Relaxed structures: Fm-3m Ag(111) on I-42m NiSi3P4(102)

10 cells of Ag(111) on 1 of NiSi3P4(102), with [1-21] along [010]; the film is strained by +3.1% and +1.1% in the plane and −1.5% along its normal. The learned potential PET-MAD placed the film on the substrate, for up to three pairs of terminations. DFT then relaxed up to 6 Å on each side of the interface, with the rest of the substrate held and the rest of the film rigid, and the same atoms of each slab alone.

The interface (Ag50Ni13P52Si39), relaxed in r2SCAN+rVV10:
154
Lattice="5.1548 0 0 0 14.6 0 0 0 48" pbc="T T F"
P 1.194 1.849 6.955
P 1.347 5.435 7.538
P 1.139 9.335 7.627
P 1.273 12.862 7.709
Si 0.567 0.312 8.343
Si 0.593 3.485 8.265
Ni 0.561 7.343 8.26
Si 0.396 11.055 8.811
Ni 2.15 1.862 9.259
P 3.755 3.537 9.445
Si 2.522 5.512 9.378
P 3.929 7.311 9.413
Si 2.401 8.995 9.39
P 3.768 0.256 9.474
Si 2.579 12.913 9.504
P 3.577 10.94 9.719
Ni 0.059 11.024 11.184
Si 5.069 0.112 11.319
P 1.27 1.906 11.277
Si 5.077 3.7 11.277
Si 0.009 7.294 11.308
P 1.24 9.179 11.334
P 1.217 12.854 11.343
P 1.344 5.462 11.382
Si 2.577 1.87 13.14
P 3.823 3.772 13.125
Ni 2.577 5.52 13.14
Si 2.577 9.17 13.14
P 3.91 11.01 13.063
Si 2.577 12.82 13.14
P 3.91 0.03 13.216
P 3.823 7.268 13.155
P 1.332 5.53 14.888
P 1.245 12.892 14.95
Ni 0 0.04 14.965
P 1.245 1.788 14.98
Si 0 3.69 14.965
Si 0 7.34 14.965
P 1.332 9.15 15.041
Si 0 10.99 14.965
P 3.91 0.05 16.713
Si 2.577 1.86 16.79
Si 2.577 5.51 16.79
P 3.823 7.412 16.775
Ni 2.577 9.16 16.79
P 3.823 10.908 16.805
Si 2.577 12.81 16.79
P 3.91 3.67 16.866
P 1.332 9.17 18.538
Si 0 0.03 18.615
P 1.245 1.932 18.6
Ni 0 3.68 18.615
P 1.245 5.428 18.63
Si 0 7.33 18.615
Si 0 10.98 18.615
P 1.332 12.79 18.691
Si 2.577 1.85 20.44
P 3.91 3.69 20.363
Si 2.577 5.5 20.44
Si 2.577 9.15 20.44
P 3.823 11.052 20.425
Ni 2.577 12.8 20.44
P 3.91 7.31 20.516
P 3.823 14.548 20.455
P 1.245 5.572 22.25
P 1.332 12.81 22.188
Si 0 0.02 22.265
P 1.332 1.83 22.341
Si 0 3.67 22.265
Ni 0 7.32 22.265
P 1.245 9.068 22.28
Si 0 10.97 22.265
P 3.91 7.33 24.013
P 3.823 0.092 24.075
Ni 2.577 1.84 24.09
P 3.823 3.588 24.105
Si 2.577 5.49 24.09
Si 2.577 9.14 24.09
Si 2.577 12.79 24.09
P 3.91 10.95 24.166
P 1.34 1.835 25.848
Si 5.129 3.635 25.944
Si 5.153 7.302 25.909
P 1.23 9.217 25.876
Ni 0.021 10.983 25.882
Si 5.152 0.004 25.955
P 1.304 5.453 25.973
P 1.276 12.726 25.951
Ni 2.618 5.481 27.642
P 3.918 10.979 27.628
P 3.832 7.244 27.728
Si 2.621 9.137 27.657
Si 2.557 1.799 27.787
P 3.796 3.697 27.761
Si 2.555 12.776 27.823
P 3.937 14.583 27.917
P 1.357 5.537 29.409
Ni 0.233 0.034 29.513
P 1.338 9.092 29.481
Si 0.016 3.732 29.589
Si 5.135 7.295 29.571
Si 5.088 10.874 29.592
P 1.219 12.715 29.637
P 1.319 1.896 29.669
Ag 1.94 0.172 31.703
Ag 4.479 1.601 31.726
Ag 2.056 3.07 31.827
Ag 1.976 5.955 31.819
Ag 4.5 13.343 31.778
Ag 4.51 4.492 31.865
Ag 4.444 7.45 31.909
Ag 1.992 8.941 31.884
Ag 4.476 10.41 31.923
Ag 2.045 11.888 31.856
Ag 3.615 0.171 34.071
Ag 1.044 1.614 34.105
Ag 1.077 4.528 34.134
Ag 1.077 7.451 34.133
Ag 1.084 10.397 34.144
Ag 1.051 13.325 34.123
Ag 3.645 3.067 34.154
Ag 3.639 5.983 34.154
Ag 3.646 8.92 34.176
Ag 3.642 11.866 34.17
Ag 0.189 0.162 36.449
Ag 2.767 1.622 36.449
Ag 0.189 3.082 36.449
Ag 2.767 4.542 36.449
Ag 0.189 6.002 36.449
Ag 2.767 7.462 36.449
Ag 0.189 8.922 36.449
Ag 2.767 10.382 36.449
Ag 0.189 11.842 36.449
Ag 2.767 13.302 36.449
Ag 1.908 0.157 38.768
Ag 4.486 1.617 38.768
Ag 1.908 3.076 38.768
Ag 4.486 4.537 38.768
Ag 1.908 5.997 38.768
Ag 4.486 7.457 38.768
Ag 1.908 8.917 38.768
Ag 4.486 10.377 38.768
Ag 1.908 11.837 38.768
Ag 4.486 13.296 38.768
Ag 3.627 0.161 41.087
Ag 1.05 1.621 41.087
Ag 3.627 3.081 41.087
Ag 1.05 4.541 41.087
Ag 3.627 6.001 41.087
Ag 1.05 7.461 41.087
Ag 3.627 8.921 41.087
Ag 1.05 10.381 41.087
Ag 3.627 11.841 41.087
Ag 1.05 13.301 41.087

The strained slab of Fm-3m Ag(111) alone (Ag50), relaxed in r2SCAN+rVV10:
50
Lattice="5.1548 0 0 0 14.6 0 0 0 22.4" pbc="T T F"
Ag 1.902 0.166 6.572
Ag 4.481 1.626 6.572
Ag 1.904 3.087 6.572
Ag 4.481 4.546 6.572
Ag 1.902 6.007 6.572
Ag 4.48 7.466 6.572
Ag 1.903 8.926 6.572
Ag 4.481 10.385 6.571
Ag 1.904 11.846 6.572
Ag 4.481 13.305 6.572
Ag 3.603 0.164 8.886
Ag 1.026 1.625 8.886
Ag 3.604 3.084 8.887
Ag 1.026 4.545 8.885
Ag 3.604 6.004 8.886
Ag 1.026 7.465 8.886
Ag 3.605 8.924 8.886
Ag 1.027 10.385 8.885
Ag 3.604 11.845 8.886
Ag 1.026 13.304 8.885
Ag 0.145 0.165 11.191
Ag 2.722 1.625 11.191
Ag 0.145 3.085 11.191
Ag 2.722 4.545 11.191
Ag 0.145 6.005 11.191
Ag 2.722 7.465 11.191
Ag 0.145 8.925 11.191
Ag 2.722 10.385 11.191
Ag 0.145 11.845 11.191
Ag 2.722 13.305 11.191
Ag 1.864 0.159 13.509
Ag 4.442 1.619 13.509
Ag 1.864 3.079 13.509
Ag 4.442 4.539 13.509
Ag 1.864 5.999 13.509
Ag 4.442 7.459 13.509
Ag 1.864 8.919 13.509
Ag 4.442 10.379 13.509
Ag 1.864 11.839 13.509
Ag 4.442 13.299 13.509
Ag 3.583 0.163 15.829
Ag 1.005 1.623 15.829
Ag 3.583 3.083 15.829
Ag 1.005 4.543 15.829
Ag 3.583 6.003 15.829
Ag 1.005 7.463 15.829
Ag 3.583 8.923 15.829
Ag 1.005 10.383 15.829
Ag 3.583 11.843 15.829
Ag 1.005 13.303 15.829
